Relaxed surfaces of PoTe4Sn5 (I4/m)

Miller indices refer to the conventional cell with roughly a = 10.0 Å, c = 6.4 Å. A slab's termination, or an adsorbate's site, needn't be the most stable one. Unless it was free, the lattice is the bulk crystal's, which may come from another functional.

A (001) slab (4 Po, 20 Sn and 16 Te atoms), relaxed in r2SCAN+rVV10:
40
Lattice="10.0538 0 0 0 10.0538 0 0 0 23.8385" pbc="T T F"
Po 0 0 6.982
Te 4.015 2.013 7.139
Te 8.041 4.015 7.139
Te 2.013 6.039 7.139
Te 6.039 8.041 7.139
Sn 7.002 1.013 7.34
Sn 1.013 3.052 7.34
Sn 5.027 5.027 7.348
Sn 9.041 7.002 7.34
Sn 3.052 9.041 7.34
Sn 0 0 10.035
Sn 4.016 1.978 10.112
Sn 8.076 4.016 10.112
Sn 1.978 6.038 10.112
Sn 6.038 8.076 10.112
Te 7.043 1.013 10.29
Te 1.013 3.011 10.29
Te 9.041 7.043 10.29
Te 3.011 9.041 10.29
Po 5.027 5.027 10.378
Po 0 0 13.461
Te 4.014 2.016 13.548
Te 8.038 4.014 13.548
Te 2.016 6.04 13.548
Te 6.04 8.038 13.548
Sn 7.005 1.011 13.726
Sn 1.011 3.049 13.726
Sn 9.043 7.005 13.726
Sn 3.049 9.043 13.726
Sn 5.027 5.027 13.804
Sn 0 0 16.491
Sn 4.014 1.975 16.499
Sn 8.079 4.014 16.499
Sn 1.975 6.04 16.499
Sn 6.04 8.079 16.499
Te 7.039 1.012 16.699
Te 1.012 3.014 16.699
Te 9.042 7.039 16.699
Te 3.014 9.042 16.699
Po 5.027 5.027 16.856

A (310) slab (4 Po, 20 Sn and 16 Te atoms), relaxed in r2SCAN+rVV10:
40
Lattice="6.359 0 0 3.1795 15.8965 0 0 0 23.9258" pbc="T T F"
Po 3.179 6.352 7.072
Te 6.359 3.178 7.209
Te 6.359 9.543 7.163
Te 3.179 12.718 7.194
Te 6.359 15.892 7.195
Sn 6.359 0.03 7.392
Sn 3.179 3.148 7.427
Sn 6.359 6.368 7.411
Sn 3.179 9.585 7.39
Sn 6.359 12.719 7.395
Sn 3.18 -0.001 10.139
Sn 3.18 6.348 10.123
Sn 6.359 9.551 10.103
Sn 3.18 12.676 10.143
Sn 6.358 3.22 10.162
Te 6.359 6.371 10.333
Te 3.18 9.527 10.322
Te 6.359 12.71 10.321
Te 3.179 3.181 10.363
Po 3.18 15.894 10.398
Po 6.359 9.54 13.528
Te 3.179 0.011 13.604
Te 6.359 3.167 13.593
Te 3.18 6.357 13.563
Te 3.179 12.725 13.605
Sn 3.179 3.189 13.803
Sn 6.36 6.318 13.764
Sn 3.179 9.539 13.787
Sn 6.359 12.759 13.783
Sn 3.179 15.883 13.823
Sn 6.359 3.17 16.515
Sn 3.18 6.39 16.498
Sn 6.359 9.508 16.534
Sn 3.179 12.716 16.531
Sn 6.359 15.85 16.536
Te 6.359 6.36 16.717
Te 3.179 9.542 16.731
Te 6.359 12.716 16.731
Te 3.179 15.891 16.763
Po 3.18 3.186 16.854

A (112) slab (4 Po, 20 Sn and 16 Te atoms), relaxed in r2SCAN+rVV10:
40
Lattice="7.7877 0 0 0 14.2182 0 0 0 26.46" pbc="T T F"
Sn 5.205 1.362 7.546
Te 6.355 12.901 7.796
Te 7.633 2.859 8.314
Sn 0.053 9.957 8.595
Po 1.242 7.069 8.743
Sn 1.033 0.104 8.902
Te 2.506 11.356 9.42
Sn 2.6 4.215 9.629
Sn 3.678 8.516 10.025
Te 3.877 1.402 10.179
Te 5.181 5.691 10.523
Sn 5.241 12.753 10.547
Sn 6.468 2.937 11.035
Te 6.514 9.965 11.211
Sn 0.075 7.064 11.548
Po 7.78 0.017 11.774
Sn 1.33 11.375 12.198
Te 1.328 4.258 12.261
Te 2.633 8.512 12.802
Sn 2.574 1.384 13.205
Sn 3.915 5.725 13.255
Te 3.857 12.815 13.658
Te 5.161 2.851 14.199
Sn 5.159 9.953 14.262
Po 6.497 7.092 14.686
Sn 6.415 0.045 14.912
Te 7.764 11.362 15.249
Sn 0.022 4.172 15.425
Te 1.308 1.418 15.937
Sn 1.248 8.574 15.913
Te 2.613 5.707 16.281
Sn 2.812 12.812 16.435
Sn 3.89 2.894 16.831
Te 3.984 9.971 17.04
Sn 5.456 7.005 17.558
Po 5.247 0.04 17.717
Sn 6.437 11.371 17.865
Te 6.644 4.25 18.146
Te 0.135 8.426 18.664
Sn 1.285 5.747 18.914

A (101) slab (6 Po, 30 Sn and 24 Te atoms), relaxed in r2SCAN+rVV10:
60
Lattice="7.7877 0 0 -2.5962 15.3576 0 0 0 30.4227" pbc="T T F"
Po 5.022 15.339 7.102
Sn 2.295 1.593 7.839
Sn 1.357 9.466 8.002
Te 5.14 3.539 8.227
Te 3.75 11.123 8.21
Sn -1.54 13.163 8.792
Sn -0.21 5.118 8.94
Te 1.139 14.76 9.235
Te 2.584 7.093 9.265
Sn 6.309 1.157 9.565
Sn 5.059 8.848 9.742
Te 1.227 2.885 10.328
Te 0.034 10.525 10.417
Sn 3.907 4.535 10.727
Sn 2.586 12.22 10.801
Te 6.508 6.284 11.426
Te 5.175 14.037 11.418
Sn 1.268 8.061 11.837
Sn 2.595 0.299 11.957
Po 3.958 9.838 12.412
Po 5.16 2.202 12.533
Sn -1.318 11.723 13.088
Sn -0.043 4.005 13.184
Te 2.587 5.712 13.632
Te 1.309 13.404 13.58
Sn 3.874 15.15 14.222
Sn 5.179 7.421 14.279
Te 0.005 9.217 14.649
Te 1.289 1.532 14.688
Sn 3.889 3.325 15.105
Sn 2.6 10.936 15.318
Te 5.2 12.729 15.734
Te 6.484 5.044 15.774
Sn 1.31 6.84 16.144
Sn 0.018 14.469 16.201
Te 5.18 0.858 16.843
Te 3.902 8.549 16.79
Sn -1.256 10.256 17.238
Sn 0.019 2.539 17.335
Po 1.329 12.059 17.89
Po 2.531 4.423 18.01
Sn 3.894 13.962 18.466
Sn 5.221 6.2 18.586
Te 1.314 0.224 19.005
Te -0.02 7.977 18.997
Sn 3.903 2.041 19.622
Sn 2.582 9.726 19.696
Te 6.455 3.736 20.006
Te 5.262 11.376 20.095
Sn 1.43 5.413 20.681
Sn 0.18 13.104 20.857
Te 3.905 7.168 21.157
Te 2.754 14.859 21.187
Sn -1.089 9.143 21.482
Sn 0.241 1.098 21.631
Te 2.739 3.138 22.213
Te 1.348 10.722 22.195
Sn 5.132 4.796 22.421
Sn 4.193 12.668 22.584
Po -1.129 14.28 23.321
